Relaxed structures: AuSn with Pd on 2 of 10 Au sites and Zn on 5 of 10 Sn sites

The cell and atoms relaxed within their starting symmetry. The learned potential PET-MAD chose the sites of any additives.

The crystal (Au8Pd2Sn5Zn5), relaxed in r2SCAN:
20
Lattice="6.7877 0.0062 -0.5652 -0.0031 7.375 -0.0236 -1.0256 -3.6993 7.9351" pbc="T T T"
Au 3.595 3.586 -0.015
Au 0.193 0.013 0.184
Zn 5.783 2.204 0.204
Zn 2.477 1.315 0.581
Au 4.737 0.025 1.446
Au 1.148 3.663 1.403
Zn 3.303 5.17 2.087
Au 5.445 3.673 2.359
Zn 0.094 5.872 2.358
Au 2.252 0.016 2.846
Zn 4.457 1.441 3.6
Sn 1.01 2.348 3.813
Au 3.391 3.705 4.346
Pd -0.135 0.016 4.46
Sn 5.77 -2.347 4.95
Sn 2.149 -1.291 5.349
Au 4.585 0.026 5.86
Pd 1.235 3.696 6.2
Sn 0.216 1.3 6.918
Sn 3.516 2.398 6.874
